Relaxed structures from a DFT study of Ga on C's site at the coherent twin boundary on (111) in C (Fd-3m)

They can include metastable forms and reference structures, such as a clean host or a free molecule. Learned potentials proposed many of the starting structures, and made any amorphous part.

A guest at one site (C431Ga), relaxed in r2SCAN:
432
Lattice="7.5515 -4.3599 0 0 8.7197 0 0 0 37.0507" pbc="T T T"
C 3.77 -2.177 1.483
C 6.291 -2.179 1.489
C 0 0 1.497
C 2.519 0.001 1.489
C 5.035 0 1.491
C 1.261 2.18 1.489
C 3.783 2.183 1.483
C 6.294 2.177 1.489
C 0 4.352 1.483
C 2.517 4.36 1.491
C 5.033 4.361 1.489
C 1.258 6.537 1.489
C 5.022 -2.9 1.991
C 1.26 -0.728 2.008
C 3.775 -0.725 2.004
C 6.292 -0.729 2.004
C 0 1.455 2.008
C 2.53 1.46 1.991
C 5.037 1.453 2.004
C 1.26 3.631 2.004
C 3.778 3.635 2.004
C 6.292 3.632 2.008
C 0 5.798 1.991
C 2.515 5.813 2.004
C 5.012 -2.894 3.515
C 1.265 -0.731 3.549
C 3.775 -0.723 3.547
C 6.29 -0.73 3.547
C 0 1.461 3.549
C 2.54 1.466 3.515
C 5.039 1.452 3.547
C 1.262 3.63 3.548
C 3.777 3.637 3.547
C 6.287 3.629 3.549
C 0 5.787 3.515
C 2.513 5.812 3.547
C 6.254 -3.611 4.039
C 1.298 0.749 4.039
C 0 7.221 4.039
C 2.518 -1.454 4.067
C 5.027 -1.448 4.062
C 3.785 0.73 4.062
C 6.292 0.717 4.062
C 0 2.907 4.067
C 2.525 2.912 4.062
C 5.034 2.906 4.067
C 1.26 5.077 4.062
C 3.767 5.09 4.062
C 6.096 -3.52 5.525
C 1.456 0.84 5.525
C 0 7.039 5.525
C 2.516 -1.453 5.612
C 5.013 -1.428 5.616
C 3.809 0.732 5.616
C 6.282 0.695 5.616
C 0 2.904 5.612
C 2.539 2.932 5.616
C 5.036 2.907 5.612
C 1.27 5.055 5.616
C 3.743 5.092 5.616
C 3.766 -2.175 6.135
C 6.259 -2.153 6.125
Ga 0 0 6.142
C 2.558 0.016 6.125
C 5.035 0 6.134
C 6.287 2.136 6.125
C 1.293 2.207 6.125
C 3.786 2.185 6.135
C 0 4.348 6.135
C 2.517 4.36 6.134
C 4.994 4.376 6.125
C 1.265 6.496 6.125
C 3.77 -2.177 7.684
C 6.287 -2.183 7.69
C 2.518 0.006 7.69
C 5.035 0 7.683
C 1.265 2.177 7.69
C 3.782 2.183 7.684
C 6.298 2.176 7.69
C 0 4.352 7.684
C 2.517 4.36 7.683
C 5.034 4.366 7.69
C 1.254 6.535 7.69
C 0 0 7.911
C 5.031 -2.905 8.207
C 3.775 -0.724 8.205
C 6.291 -0.73 8.205
C 2.521 1.455 8.207
C 5.038 1.452 8.205
C 1.261 3.63 8.205
C 3.777 3.636 8.205
C 0 5.808 8.207
C 2.514 5.812 8.205
C 1.266 -0.731 8.262
C 0 1.461 8.262
C 6.286 3.629 8.262
C 5.035 -2.907 9.779
C 1.278 -0.738 9.813
C 3.778 -0.727 9.777
C 6.292 -0.725 9.777
C 0 1.476 9.813
C 2.517 1.453 9.779
C 5.033 1.451 9.777
C 1.26 3.635 9.777
C 3.774 3.633 9.777
C 6.274 3.622 9.813
C 0 5.813 9.779
C 2.519 5.811 9.777
C 3.777 -2.181 10.294
C 6.29 -2.174 10.308
C 0 0 10.319
C 2.525 -0.001 10.308
C 5.035 0 10.294
C 1.262 2.186 10.308
C 3.775 2.179 10.294
C 6.289 2.174 10.308
C 0 4.361 10.294
C 2.517 4.36 10.294
C 5.027 4.359 10.308
C 1.263 6.534 10.308
C 3.776 -2.18 11.837
C 6.289 -2.177 11.843
C 0 0 11.846
C 2.522 0.002 11.843
C 5.035 0 11.837
C 1.263 2.183 11.843
C 3.776 2.18 11.837
C 6.292 2.174 11.843
C 0 4.359 11.837
C 2.517 4.36 11.837
C 5.03 4.361 11.843
C 1.26 6.534 11.843
C 6.291 -3.632 12.355
C 2.518 -1.454 12.353
C 5.033 -1.452 12.353
C 1.261 0.728 12.355
C 3.778 0.727 12.353
C 6.293 0.724 12.353
C 0 2.908 12.353
C 2.519 2.907 12.353
C 5.034 2.906 12.353
C 1.259 5.084 12.353
C 3.774 5.087 12.353
C 0 7.264 12.355
C 6.292 -3.633 13.893
C 2.518 -1.454 13.892
C 5.033 -1.453 13.892
C 1.26 0.727 13.893
C 3.777 0.727 13.892
C 6.293 0.725 13.892
C 0 2.907 13.892
C 2.519 2.907 13.892
C 5.034 2.906 13.892
C 1.259 5.085 13.892
C 3.775 5.087 13.892
C 0 7.265 13.893
C 5.034 -2.906 14.405
C 1.259 -0.727 14.405
C 3.776 -0.726 14.405
C 6.293 -0.727 14.405
C 0 1.453 14.405
C 2.518 1.454 14.405
C 5.035 1.453 14.405
C 1.259 3.633 14.405
C 3.776 3.633 14.405
C 6.293 3.633 14.405
C 0 5.812 14.405
C 2.517 5.813 14.405
C 5.034 -2.907 15.944
C 1.259 -0.727 15.944
C 3.776 -0.727 15.944
C 6.293 -0.727 15.944
C 0 1.453 15.944
C 2.518 1.453 15.944
C 5.035 1.453 15.944
C 1.259 3.633 15.944
C 3.776 3.633 15.944
C 6.293 3.633 15.944
C 0 5.812 15.944
C 2.517 5.813 15.944
C 3.776 -2.18 16.457
C 6.293 -2.18 16.457
C 0 0 16.456
C 2.517 0 16.457
C 5.035 0 16.457
C 1.259 2.18 16.457
C 3.776 2.18 16.457
C 6.293 2.18 16.457
C 0 4.359 16.457
C 2.517 4.36 16.457
C 5.035 4.36 16.457
C 1.259 6.539 16.457
C 3.776 -2.18 17.995
C 6.293 -2.18 17.995
C 0 0 17.995
C 2.517 0 17.995
C 5.035 0 17.995
C 1.259 2.18 17.995
C 3.776 2.18 17.995
C 6.293 2.18 17.995
C 0 4.359 17.995
C 2.517 4.36 17.995
C 5.035 4.36 17.995
C 1.259 6.539 17.995
C 6.293 -3.634 18.508
C 2.517 -1.454 18.508
C 5.035 -1.454 18.508
C 1.259 0.726 18.508
C 3.776 0.726 18.508
C 6.293 0.726 18.508
C 0 2.906 18.508
C 2.517 2.906 18.508
C 5.035 2.906 18.508
C 1.259 5.086 18.508
C 3.776 5.086 18.508
C 0 7.266 18.508
C 6.293 -3.634 20.047
C 2.517 -1.454 20.047
C 5.035 -1.454 20.047
C 1.259 0.726 20.047
C 3.776 0.726 20.047
C 6.293 0.726 20.047
C 0 2.906 20.047
C 2.517 2.906 20.047
C 5.035 2.906 20.047
C 1.259 5.086 20.047
C 3.776 5.086 20.047
C 0 7.266 20.047
C 5.035 -2.907 20.56
C 1.259 -0.727 20.56
C 3.776 -0.727 20.56
C 6.293 -0.727 20.56
C 0 1.453 20.56
C 2.517 1.453 20.56
C 5.035 1.453 20.56
C 1.259 3.633 20.56
C 3.776 3.633 20.56
C 6.293 3.633 20.56
C 0 5.813 20.56
C 2.517 5.813 20.56
C 5.035 -2.907 22.098
C 1.259 -0.727 22.098
C 3.776 -0.727 22.098
C 6.293 -0.727 22.098
C 0 1.453 22.098
C 2.517 1.453 22.098
C 5.035 1.453 22.098
C 1.259 3.633 22.098
C 3.776 3.633 22.098
C 6.293 3.633 22.098
C 0 5.813 22.098
C 2.517 5.813 22.098
C 3.776 -2.18 22.611
C 6.293 -2.18 22.611
C 0 0 22.611
C 2.517 0 22.611
C 5.035 0 22.611
C 1.259 2.18 22.611
C 3.776 2.18 22.611
C 6.293 2.18 22.611
C 0 4.36 22.611
C 2.517 4.36 22.611
C 5.035 4.36 22.611
C 1.259 6.539 22.611
C 3.776 -2.18 24.15
C 6.293 -2.18 24.15
C 0 0 24.15
C 2.517 0 24.15
C 5.035 0 24.15
C 1.259 2.18 24.15
C 3.776 2.18 24.15
C 6.293 2.18 24.15
C 0 4.36 24.15
C 2.517 4.36 24.15
C 5.035 4.36 24.15
C 1.259 6.539 24.15
C 6.293 -3.634 24.663
C 2.517 -1.454 24.663
C 5.035 -1.454 24.663
C 1.259 0.726 24.663
C 3.776 0.726 24.663
C 6.293 0.726 24.663
C 0 2.906 24.663
C 2.517 2.906 24.663
C 5.035 2.906 24.663
C 1.259 5.086 24.663
C 3.776 5.086 24.663
C 0 7.266 24.663
C 6.293 -3.634 26.2
C 2.517 -1.454 26.2
C 5.035 -1.454 26.2
C 1.259 0.726 26.2
C 3.776 0.726 26.2
C 6.293 0.726 26.2
C 0 2.906 26.2
C 2.517 2.906 26.2
C 5.035 2.906 26.2
C 1.259 5.086 26.2
C 3.776 5.086 26.2
C 0 7.266 26.2
C 5.035 -2.907 26.716
C 1.259 -0.727 26.716
C 3.776 -0.727 26.716
C 6.293 -0.727 26.716
C 0 1.453 26.716
C 2.517 1.453 26.716
C 5.035 1.453 26.716
C 1.259 3.633 26.716
C 3.776 3.633 26.716
C 6.293 3.633 26.716
C 0 5.813 26.716
C 2.517 5.813 26.716
C 5.035 -2.907 28.279
C 1.259 -0.727 28.279
C 3.776 -0.727 28.279
C 6.293 -0.727 28.279
C 0 1.453 28.279
C 2.517 1.453 28.279
C 5.035 1.453 28.279
C 1.259 3.633 28.279
C 3.776 3.633 28.279
C 6.293 3.633 28.279
C 0 5.813 28.279
C 2.517 5.813 28.279
C 6.293 -3.634 28.796
C 2.517 -1.454 28.796
C 5.035 -1.454 28.796
C 1.259 0.726 28.796
C 3.776 0.726 28.796
C 6.293 0.726 28.796
C 0 2.906 28.796
C 2.517 2.906 28.796
C 5.035 2.906 28.796
C 1.259 5.086 28.796
C 3.776 5.086 28.796
C 0 7.266 28.796
C 6.293 -3.634 30.333
C 2.517 -1.454 30.333
C 5.035 -1.454 30.333
C 1.259 0.726 30.333
C 3.776 0.726 30.333
C 6.293 0.726 30.333
C 0 2.906 30.333
C 2.517 2.906 30.333
C 5.035 2.906 30.333
C 1.259 5.086 30.333
C 3.776 5.086 30.333
C 0 7.266 30.333
C 3.776 -2.18 30.846
C 6.293 -2.18 30.846
C 0 0 30.846
C 2.517 0 30.846
C 5.035 0 30.846
C 1.259 2.18 30.846
C 3.776 2.18 30.846
C 6.293 2.18 30.846
C 0 4.36 30.846
C 2.517 4.36 30.846
C 5.035 4.36 30.846
C 1.259 6.539 30.846
C 3.776 -2.18 32.385
C 6.293 -2.18 32.385
C 0 0 32.384
C 2.517 0 32.385
C 5.035 0 32.384
C 1.259 2.179 32.385
C 3.776 2.18 32.385
C 6.293 2.18 32.385
C 0 4.36 32.385
C 2.517 4.36 32.384
C 5.035 4.36 32.385
C 1.259 6.539 32.385
C 5.035 -2.907 32.898
C 1.259 -0.727 32.897
C 3.776 -0.727 32.897
C 6.293 -0.727 32.897
C 0 1.453 32.897
C 2.517 1.453 32.898
C 5.035 1.453 32.897
C 1.259 3.633 32.897
C 3.776 3.633 32.897
C 6.293 3.633 32.897
C 0 5.813 32.898
C 2.517 5.813 32.897
C 5.035 -2.907 34.437
C 1.258 -0.727 34.436
C 3.776 -0.727 34.436
C 6.293 -0.727 34.436
C 0 1.452 34.436
C 2.517 1.453 34.437
C 5.035 1.453 34.436
C 1.259 3.633 34.436
C 3.776 3.633 34.436
C 6.294 3.633 34.436
C 0 5.813 34.437
C 2.517 5.813 34.436
C 6.293 -3.634 34.95
C 2.517 -1.453 34.948
C 5.034 -1.453 34.949
C 1.259 0.726 34.95
C 3.776 0.726 34.949
C 6.293 0.726 34.949
C 0 2.905 34.948
C 2.518 2.906 34.949
C 5.035 2.907 34.948
C 1.259 5.086 34.949
C 3.776 5.086 34.949
C 0 7.266 34.95
C 6.293 -3.634 36.49
C 2.516 -1.453 36.485
C 5.034 -1.453 36.488
C 1.259 0.726 36.49
C 3.777 0.727 36.488
C 6.293 0.725 36.488
C 0 2.905 36.485
C 2.518 2.907 36.488
C 5.036 2.907 36.485
C 1.259 5.085 36.488
C 3.775 5.087 36.488
C 0 7.266 36.49
C 3.772 -2.178 36.998
C 6.293 -2.18 37.001
C 0 0 37.005
C 2.518 0 37.001
C 5.035 0 37.002
C 1.259 2.18 37.001
C 3.78 2.182 36.998
C 6.293 2.179 37.001
C 0 4.355 36.998
C 2.517 4.36 37.002
C 5.035 4.36 37.001
C 1.259 6.539 37.001

A guest at one site (C431Ga), relaxed in r2SCAN:
432
Lattice="7.5515 -4.3599 0 0 8.7197 0 0 0 37.0507" pbc="T T T"
C 6.283 -2.175 1.477
C 2.523 -0.003 1.483
C 5.035 0 1.495
C 1.259 2.185 1.483
C 3.786 2.185 1.477
C 6.294 2.179 1.495
C -0.001 4.359 1.495
C 2.518 4.359 1.495
C 5.034 4.36 1.495
C 7.547 4.356 1.483
C 1.259 6.528 1.477
C 3.776 6.538 1.495
C 5.033 -2.906 2.008
C 7.529 -2.894 1.976
C 3.778 -0.729 2.009
C 6.292 -0.726 2.008
C 2.54 1.466 1.976
C 5.036 1.453 2.008
C 1.259 3.635 2.009
C 3.777 3.634 2.008
C 6.291 3.631 2.009
C 0 5.811 2.008
C 2.518 5.811 2.008
C 1.259 7.966 1.976
C 7.541 -2.901 3.499
C 2.528 1.459 3.499
C 1.259 7.98 3.499
C 3.78 -0.729 3.557
C 6.295 -0.727 3.557
C 5.033 1.451 3.557
C 1.259 3.637 3.557
C 3.774 3.633 3.557
C 6.289 3.631 3.557
C -0.001 5.814 3.557
C 2.518 5.814 3.557
C 5.036 5.811 3.557
C 1.259 0.726 3.83
C 2.523 -1.453 4.07
C 5.04 -1.457 4.075
C 3.778 0.72 4.07
C 6.293 0.726 4.074
C 0.004 2.911 4.07
C 2.513 2.911 4.07
C 5.029 2.903 4.075
C 7.546 2.907 4.07
C 1.259 5.093 4.075
C 3.776 5.086 4.074
C 6.291 5.08 4.07
C 5.044 -1.46 5.625
C 7.545 -1.41 5.635
Ga 1.259 0.726 5.606
C 3.817 0.71 5.635
C 6.293 0.726 5.626
C 2.524 2.95 5.635
C 5.025 2.9 5.625
C 7.517 2.879 5.635
C 1.259 5.097 5.625
C 3.776 5.086 5.626
C 6.252 5.07 5.635
C 2.552 7.238 5.635
C 6.295 -2.181 6.149
C 5.068 -0.006 6.144
C 7.54 0.031 6.144
C 3.774 2.178 6.149
C 6.272 2.154 6.144
C 2.529 4.391 6.144
C 5.001 4.354 6.144
C 1.259 6.541 6.149
C 3.797 6.513 6.144
C 2.712 -0.113 6.232
C 1.259 2.405 6.232
C 7.357 4.247 6.232
C 6.292 -2.18 7.692
C 2.556 -0.023 7.716
C 5.044 -0.004 7.696
C 7.55 0.009 7.696
C 1.259 2.224 7.716
C 3.777 2.18 7.692
C 6.286 2.173 7.696
C 7.513 4.337 7.716
C 2.519 4.369 7.696
C 5.026 4.356 7.696
C 1.259 6.538 7.692
C 3.783 6.533 7.696
C 7.546 -2.904 8.212
C 3.798 -0.74 8.246
C 6.298 -0.725 8.215
C 5.034 1.448 8.215
C 2.524 1.456 8.212
C 7.548 1.456 8.215
C 3.772 3.635 8.215
C 6.271 3.62 8.246
C 1.259 3.659 8.246
C 2.521 5.815 8.215
C 5.035 5.808 8.215
C 1.259 7.985 8.212
C 7.55 -2.906 9.777
C 3.788 -0.734 9.793
C 6.296 -0.727 9.781
C 5.033 1.45 9.781
C 2.519 1.454 9.777
C 7.55 1.455 9.781
C 1.259 3.647 9.793
C 3.773 3.633 9.781
C 6.281 3.626 9.793
C 2.519 5.815 9.781
C 5.036 5.81 9.781
C 1.259 7.99 9.777
C 6.294 -2.181 10.297
C 2.52 -0.002 10.296
C 5.039 -0.002 10.304
C 7.551 0.004 10.304
C 1.259 2.182 10.296
C 3.775 2.179 10.297
C 6.29 2.176 10.304
C 2.518 4.364 10.304
C 5.03 4.358 10.304
C 7.55 4.358 10.296
C 1.259 6.54 10.297
C 3.779 6.536 10.304
C 6.293 -2.181 11.836
C 0 -0.001 11.835
C 2.517 -0.001 11.835
C 5.037 0 11.84
C 7.55 0.001 11.84
C 1.259 2.179 11.835
C 3.776 2.179 11.836
C 6.292 2.177 11.84
C 2.519 4.361 11.84
C 5.032 4.36 11.84
C 1.259 6.54 11.836
C 3.777 6.537 11.84
C 6.293 -3.634 12.35
C 2.518 -1.454 12.35
C 1.259 0.726 12.349
C 3.776 0.726 12.35
C 0 2.906 12.35
C 2.517 2.906 12.35
C 0 7.266 12.35
C 5.035 -1.454 12.351
C 6.293 0.726 12.355
C 5.034 2.906 12.351
C 1.259 5.087 12.351
C 3.776 5.086 12.355
C 6.293 -3.634 13.889
C 2.517 -1.454 13.889
C 5.035 -1.454 13.89
C 1.259 0.726 13.888
C 3.776 0.726 13.889
C 6.293 0.726 13.891
C 0 2.906 13.889
C 2.517 2.906 13.889
C 5.034 2.906 13.89
C 1.259 5.086 13.89
C 3.776 5.086 13.891
C 0 7.266 13.889
C 5.035 -2.907 14.403
C 1.259 -0.727 14.402
C 3.776 -0.727 14.402
C 6.293 -0.727 14.403
C 0 1.453 14.402
C 2.517 1.453 14.402
C 5.034 1.453 14.403
C 1.259 3.633 14.402
C 3.776 3.632 14.403
C 6.293 3.633 14.402
C 0 5.813 14.403
C 2.517 5.813 14.403
C 5.035 -2.907 15.941
C 1.259 -0.727 15.941
C 3.776 -0.727 15.941
C 6.293 -0.727 15.941
C 0 1.453 15.941
C 2.517 1.453 15.941
C 5.034 1.453 15.941
C 1.259 3.633 15.941
C 3.776 3.632 15.941
C 6.293 3.633 15.941
C 0 5.813 15.941
C 2.517 5.813 15.941
C 3.776 -2.18 16.454
C 6.293 -2.181 16.454
C 0 0 16.454
C 2.517 0 16.454
C 5.035 -0.001 16.454
C 1.259 2.179 16.454
C 3.776 2.179 16.454
C 6.293 2.179 16.454
C 0 4.359 16.454
C 2.517 4.359 16.454
C 5.035 4.359 16.454
C 1.259 6.539 16.454
C 3.776 -2.18 17.993
C 6.293 -2.181 17.993
C 0 -0.001 17.993
C 2.517 -0.001 17.993
C 5.035 -0.001 17.993
C 1.259 2.179 17.993
C 3.776 2.179 17.993
C 6.293 2.179 17.993
C 0 4.359 17.993
C 2.517 4.359 17.993
C 5.035 4.359 17.993
C 1.259 6.539 17.993
C 6.293 -3.634 18.506
C 2.517 -1.454 18.506
C 5.035 -1.454 18.506
C 1.259 0.726 18.506
C 3.776 0.726 18.506
C 6.293 0.726 18.506
C 0 2.906 18.506
C 2.517 2.906 18.506
C 5.035 2.906 18.506
C 1.259 5.086 18.506
C 3.776 5.086 18.506
C 0 7.266 18.506
C 6.293 -3.634 20.044
C 2.517 -1.454 20.044
C 5.035 -1.454 20.044
C 1.259 0.726 20.044
C 3.776 0.726 20.044
C 6.293 0.726 20.044
C 0 2.906 20.044
C 2.517 2.906 20.044
C 5.035 2.906 20.044
C 1.259 5.086 20.044
C 3.776 5.086 20.044
C 0 7.266 20.044
C 5.035 -2.907 20.557
C 1.259 -0.727 20.557
C 3.776 -0.727 20.557
C 6.293 -0.727 20.557
C 0 1.453 20.557
C 2.517 1.453 20.557
C 5.035 1.453 20.557
C 1.259 3.633 20.557
C 3.776 3.633 20.557
C 6.293 3.633 20.557
C 0 5.813 20.557
C 2.517 5.813 20.557
C 5.035 -2.907 22.096
C 1.259 -0.727 22.096
C 3.776 -0.727 22.096
C 6.293 -0.727 22.096
C 0 1.453 22.096
C 2.517 1.453 22.096
C 5.035 1.453 22.096
C 1.259 3.633 22.096
C 3.776 3.633 22.096
C 6.293 3.633 22.096
C 0 5.813 22.096
C 2.517 5.813 22.096
C 3.776 -2.18 22.609
C 6.293 -2.18 22.609
C 0 -0.001 22.609
C 2.517 -0.001 22.609
C 5.035 -0.001 22.609
C 1.259 2.179 22.609
C 3.776 2.179 22.609
C 6.293 2.179 22.609
C 0 4.359 22.609
C 2.517 4.359 22.609
C 5.035 4.359 22.609
C 1.259 6.539 22.609
C 3.776 -2.18 24.148
C 6.293 -2.18 24.148
C 0 -0.001 24.148
C 2.517 -0.001 24.148
C 5.035 -0.001 24.148
C 1.259 2.179 24.148
C 3.776 2.179 24.148
C 6.293 2.179 24.148
C 0 4.359 24.148
C 2.517 4.359 24.148
C 5.035 4.359 24.148
C 1.259 6.539 24.148
C 6.293 -3.634 24.661
C 2.517 -1.454 24.661
C 5.035 -1.454 24.661
C 1.259 0.726 24.661
C 3.776 0.726 24.661
C 6.293 0.726 24.661
C 0 2.906 24.661
C 2.517 2.906 24.661
C 5.035 2.906 24.661
C 1.259 5.086 24.661
C 3.776 5.086 24.661
C 0 7.266 24.661
C 6.293 -3.634 26.198
C 2.517 -1.454 26.198
C 5.035 -1.454 26.198
C 1.259 0.726 26.198
C 3.776 0.726 26.198
C 6.293 0.726 26.198
C 0 2.906 26.198
C 2.517 2.906 26.198
C 5.035 2.906 26.198
C 1.259 5.086 26.198
C 3.776 5.086 26.198
C 0 7.266 26.198
C 5.035 -2.907 26.715
C 1.259 -0.727 26.715
C 3.776 -0.727 26.715
C 6.293 -0.727 26.715
C 0 1.453 26.715
C 2.517 1.453 26.715
C 5.035 1.453 26.715
C 1.259 3.633 26.715
C 3.776 3.633 26.715
C 6.293 3.633 26.715
C 0 5.813 26.715
C 2.517 5.813 26.715
C 5.035 -2.907 28.277
C 1.259 -0.727 28.277
C 3.776 -0.727 28.277
C 6.293 -0.727 28.277
C 0 1.453 28.277
C 2.517 1.453 28.277
C 5.035 1.453 28.277
C 1.259 3.633 28.277
C 3.776 3.633 28.277
C 6.293 3.633 28.277
C 0 5.813 28.277
C 2.517 5.813 28.277
C 6.293 -3.634 28.794
C 2.517 -1.454 28.794
C 5.035 -1.454 28.794
C 1.259 0.726 28.794
C 3.776 0.726 28.794
C 6.293 0.726 28.794
C 0 2.906 28.794
C 2.517 2.906 28.794
C 5.035 2.906 28.794
C 1.259 5.086 28.794
C 3.776 5.086 28.794
C 0 7.266 28.794
C 6.293 -3.634 30.331
C 2.517 -1.454 30.331
C 5.035 -1.454 30.331
C 1.259 0.726 30.331
C 3.776 0.726 30.331
C 6.293 0.726 30.331
C 0 2.906 30.331
C 2.517 2.906 30.331
C 5.035 2.906 30.331
C 1.259 5.086 30.331
C 3.776 5.086 30.331
C 0 7.266 30.331
C 3.776 -2.18 30.844
C 6.293 -2.18 30.844
C 0 0 30.844
C 2.517 0 30.844
C 5.035 0 30.844
C 1.259 2.179 30.844
C 3.776 2.179 30.844
C 6.293 2.179 30.844
C 0 4.359 30.844
C 2.517 4.359 30.844
C 5.035 4.359 30.844
C 1.259 6.539 30.844
C 3.776 -2.18 32.383
C 6.293 -2.18 32.383
C 0 0 32.383
C 2.517 0 32.383
C 5.034 0 32.383
C 1.259 2.179 32.383
C 3.776 2.179 32.383
C 6.293 2.179 32.383
C 0 4.359 32.383
C 2.517 4.359 32.383
C 5.035 4.359 32.383
C 1.259 6.539 32.383
C 5.034 -2.907 32.896
C 1.259 -0.727 32.896
C 3.776 -0.727 32.895
C 6.293 -0.727 32.896
C 0 1.453 32.896
C 2.517 1.453 32.896
C 5.035 1.453 32.896
C 1.259 3.632 32.895
C 3.776 3.633 32.896
C 6.293 3.633 32.895
C 0 5.812 32.896
C 2.517 5.812 32.896
C 5.034 -2.907 34.435
C 1.259 -0.728 34.436
C 3.775 -0.727 34.434
C 6.292 -0.727 34.435
C 0 1.453 34.436
C 2.518 1.453 34.436
C 5.035 1.453 34.435
C 1.259 3.632 34.434
C 3.777 3.633 34.435
C 6.294 3.633 34.434
C 0 5.812 34.435
C 2.517 5.812 34.435
C 6.292 -3.634 34.947
C 5.033 -1.453 34.947
C 1.259 0.726 34.949
C 3.777 0.726 34.947
C 6.293 0.726 34.949
C 0 2.907 34.947
C 2.518 2.907 34.947
C 5.037 2.907 34.947
C 1.259 5.084 34.947
C 3.776 5.086 34.949
C 0 7.265 34.947
C 2.518 7.265 34.947
C 6.291 -3.633 36.486
C 5.032 -1.452 36.485
C 7.55 -1.452 36.486
C 1.259 0.726 36.489
C 3.778 0.727 36.486
C 6.293 0.726 36.49
C 2.519 2.907 36.486
C 5.038 2.908 36.485
C 1.259 5.083 36.485
C 3.776 5.086 36.49
C 0 7.264 36.486
C 2.518 7.264 36.486
C 6.286 -2.177 36.994
C 2.52 -0.002 36.998
C 5.035 0 37.002
C 1.259 2.183 36.998
C 3.783 2.183 36.994
C 6.294 2.179 37.002
C 0 4.359 37.002
C 2.518 4.359 37.002
C 5.035 4.36 37.002
C 7.549 4.358 36.998
C 1.259 6.531 36.994
C 3.776 6.539 37.002
